Relaxed structures: Pnma SrSnO3(010) on Fm-3m NaBr(100)

1 cell of SrSnO3(010) on 2 of NaBr(100), with [100] along [001]; the film is strained by +3.0% and +3.0% in the plane and −1.8% along its normal. The learned potential PET-MAD placed the film on the substrate, for up to three pairs of terminations. DFT then relaxed up to 6 Å on each side of the interface, with the rest of the substrate held and the rest of the film rigid, and the same atoms of each slab alone.

The interface (14 Br, 14 Na, 30 O, 10 Sn and 10 Sr atoms), relaxed in r2SCAN+rVV10:
78
Lattice="4.165 4.165 0 -4.165 4.165 0 0 0 51.84" pbc="T T F"
Br -2.081 6.242 6.814
Br 2.084 6.242 6.814
Na -4.162 4.162 6.943
Na 0.003 4.162 6.943
Na -2.074 2.085 9.805
Br 0 4.162 9.842
Na -2.074 6.25 9.805
Br 0 8.327 9.842
Na 0 0 12.775
Br -2.083 2.083 12.775
Br 2.083 2.083 12.775
Na 0 4.165 12.775
Br 0 0 15.72
Na -2.082 2.082 15.72
Na 2.083 2.083 15.72
Br 0 4.165 15.72
Na 0 0 18.665
Br -2.082 2.082 18.665
Br 2.083 2.083 18.665
Na 0 4.165 18.665
Na -2.069 2.077 21.548
Na 2.085 2.088 21.547
Br -4.144 4.154 21.669
Br -0.003 4.177 21.671
Br -1.905 1.934 24.534
Br 1.967 2.233 24.534
Na -3.976 4.097 25.416
Na -0.039 4.32 25.411
O -1.845 4.165 26.966
O 0.031 6.455 26.973
Sn -2.07 2.089 27.204
Sn -2.045 6.229 27.203
O 0.034 1.905 27.424
O 1.937 4.168 27.427
Sr -0.052 4.056 29.141
Sr -0.077 8.247 29.142
O -2.27 2.441 29.173
O -1.701 6.02 29.173
O 1.91 4.17 30.842
O 0.037 1.877 30.852
Sn -2.043 2.084 31.148
Sn -2.049 6.255 31.148
O -1.84 4.167 31.436
O 0.033 6.46 31.428
O 1.752 2.33 33.121
Sr -4.009 4.253 33.122
Sr 0.127 4.294 33.122
O 2.34 5.869 33.121
O -1.816 4.162 34.814
O 0.03 6.481 34.824
Sn -2.052 2.082 35.106
Sn -2.053 6.247 35.106
O 0.032 1.845 35.388
O 1.882 4.166 35.401
O -2.278 2.46 37.091
Sr -0.068 4.033 37.092
Sr 4.066 4.071 37.093
O -1.691 5.999 37.091
O 0.031 1.847 38.794
O 1.885 4.165 38.782
Sn -2.052 2.082 39.075
Sn -2.052 6.246 39.076
O -1.82 4.162 39.369
O 0.029 6.48 39.357
Sr -3.998 4.271 41.017
Sr 0.137 4.303 41.019
O 1.729 2.317 41.058
O 2.337 5.853 41.057
O -1.78 4.157 42.729
O 0.023 6.519 42.732
Sn -2.078 6.24 43.048
Sn 2.107 6.221 43.046
O 0.023 1.777 43.292
O 1.809 4.158 43.302
Sr -0.228 4.084 44.792
Sr -0.045 8.071 44.789
O -2.221 2.44 45.014
O -1.7 6.074 45.016

The strained slab of Pnma SrSnO3(010) alone (30 O, 10 Sn and 10 Sr atoms), relaxed in r2SCAN+rVV10:
50
Lattice="4.165 4.165 0 -4.165 4.165 0 0 0 32" pbc="T T F"
O -1.983 4.154 7.016
O 0.026 6.308 7.041
Sn -2.088 2.095 7.188
Sn -2.036 6.204 7.187
O 0.031 2.027 7.372
O 2.064 4.16 7.376
Sr -0.026 4.104 9.05
O -2.256 2.405 9.145
O -1.748 6.016 9.144
Sr -0.024 8.272 9.055
O 0.043 1.857 10.828
O 1.894 4.174 10.812
Sn -2.027 2.086 11.122
Sn -2.046 6.268 11.122
O -1.823 4.17 11.398
O 0.04 6.474 11.383
O 1.76 2.336 13.093
Sr -4.001 4.259 13.094
Sr 0.135 4.3 13.094
O 2.348 5.875 13.093
O -1.808 4.168 14.786
O 0.038 6.487 14.796
Sn -2.043 2.088 15.079
Sn -2.044 6.253 15.078
O 0.04 1.851 15.36
O 1.89 4.172 15.374
O -2.27 2.466 17.063
Sr -0.059 4.04 17.064
Sr 4.074 4.077 17.065
O -1.683 6.005 17.063
O 0.04 1.853 18.767
O 1.893 4.172 18.754
Sn -2.043 2.088 19.048
Sn -2.044 6.252 19.048
O -1.811 4.169 19.341
O 0.038 6.486 19.33
O 1.738 2.323 21.03
Sr -3.99 4.277 20.989
Sr 0.145 4.309 20.991
O 2.345 5.859 21.03
O -1.772 4.163 22.701
O 0.032 6.525 22.704
Sn -2.05 2.062 23.018
Sn -2.07 6.246 23.02
O 0.031 1.783 23.265
O 1.817 4.164 23.274
Sr -0.22 4.09 24.765
Sr -0.036 8.077 24.761
O -2.213 2.446 24.986
O -1.692 6.08 24.988

The interface (14 Br, 14 Na, 30 O, 10 Sn and 10 Sr atoms), relaxed in r2SCAN+rVV10:
78
Lattice="4.165 4.165 0 -4.165 4.165 0 0 0 51.84" pbc="T T F"
Br -2.081 6.242 6.75
Br 2.084 6.242 6.75
Na -4.162 4.162 6.879
Na 0.003 4.162 6.879
Na -2.074 2.085 9.741
Na -2.074 6.25 9.741
Br 0 4.162 9.778
Br 0 8.327 9.778
Na 0 0 12.711
Br -2.083 2.083 12.711
Br 2.083 2.083 12.711
Na 0 4.165 12.711
Br 0 0 15.656
Na -2.082 2.082 15.656
Na 2.083 2.083 15.656
Br 0 4.165 15.656
Na 0 0 18.601
Br -2.082 2.082 18.601
Br 2.083 2.083 18.601
Na 0 4.165 18.601
Na -2.081 2.097 21.495
Na -2.065 6.246 21.494
Br 0.001 0.017 21.594
Br 0.02 4.162 21.593
Br -2.104 2.149 24.4
Br -2.007 6.219 24.398
Na -0.029 0.06 24.778
Na 0.069 4.127 24.779
O -0.134 0.331 27.104
O 0.333 4.006 27.103
Sr 1.912 2.066 27.393
Sr 2.088 6.072 27.395
O -2.061 3.965 28.876
O -0.187 6.257 28.864
Sn -4.136 4.157 29.085
Sn 0.007 4.182 29.084
O 0.202 2.09 29.398
O 2.103 4.356 29.392
Sr -1.93 2.191 31.113
Sr 2.204 2.221 31.111
O -0.341 4.413 31.085
O 0.25 7.965 31.085
O 0.26 2.091 32.767
O 2.106 4.41 32.778
Sn -4.141 4.176 33.06
Sn 0.024 4.176 33.06
O -2.057 3.939 33.342
O -0.207 6.26 33.355
O -0.202 0.389 35.045
O 0.385 3.928 35.045
Sr -2.156 6.127 35.046
Sr 1.977 6.165 35.047
O -2.057 3.941 36.748
O -0.204 6.259 36.736
Sn -4.141 4.176 37.029
Sn 0.024 4.175 37.029
O 0.256 2.091 37.323
O 2.105 4.409 37.311
Sr -1.933 2.182 39.015
Sr 2.203 2.223 39.015
O -0.337 4.424 39.014
O 0.251 7.963 39.014
O 0.26 2.091 40.706
O 2.106 4.41 40.717
Sn -4.126 4.172 40.988
Sn 0.021 4.187 40.989
O -2.056 3.919 41.275
O -0.225 6.26 41.293
O -0.185 0.331 42.963
O 0.326 3.943 42.963
Sr -2.131 6.19 43.068
Sr 2.042 6.186 43.064
O -2.064 4.116 44.742
O -0.028 6.249 44.74
Sn 0.028 4.127 44.927
Sn 4.145 4.178 44.926
O 0.09 2.075 45.093
O 2.093 4.228 45.07

The strained slab of Pnma SrSnO3(010) alone (30 O, 10 Sn and 10 Sr atoms), relaxed in r2SCAN+rVV10:
50
Lattice="4.165 4.165 0 -4.165 4.165 0 0 0 32" pbc="T T F"
O -0.138 0.385 7.017
O 0.398 4.009 7.017
Sr 1.848 2.019 7.24
Sr 2.037 5.999 7.242
O -2.06 3.872 8.736
O -0.277 6.254 8.73
Sn -4.144 4.151 8.98
Sn 0.002 4.171 8.98
O 0.292 2.089 9.304
O 2.105 4.442 9.303
Sr -1.915 2.2 11.009
Sr 2.217 2.235 11.008
O -0.354 4.411 10.976
O 0.254 7.952 10.976
O 0.265 2.094 12.661
O 2.111 4.412 12.671
Sn -4.136 4.178 12.954
Sn 0.029 4.178 12.954
O -2.052 3.942 13.235
O -0.202 6.263 13.249
O -0.197 0.391 14.938
O 0.39 3.931 14.938
Sr -2.151 6.13 14.939
Sr 1.982 6.168 14.94
O -2.052 3.943 16.642
O -0.199 6.262 16.629
Sn -4.136 4.178 16.923
Sn 0.029 4.178 16.923
O 0.261 2.094 17.217
O 2.11 4.412 17.205
Sr -1.928 2.184 18.908
Sr 2.208 2.226 18.908
O -0.332 4.426 18.907
O 0.256 7.966 18.907
O 0.265 2.094 20.6
O 2.111 4.412 20.61
Sn -4.121 4.175 20.882
Sn 0.026 4.189 20.882
O -2.051 3.922 21.169
O -0.22 6.263 21.187
O -0.18 0.333 22.857
O 0.331 3.946 22.857
Sr -2.126 6.193 22.962
Sr 2.047 6.189 22.957
O -2.059 4.119 24.635
O -0.023 6.252 24.634
Sn -0.015 0.016 24.82
Sn 0.033 4.13 24.82
O 0.095 2.078 24.986
O 2.098 4.231 24.964
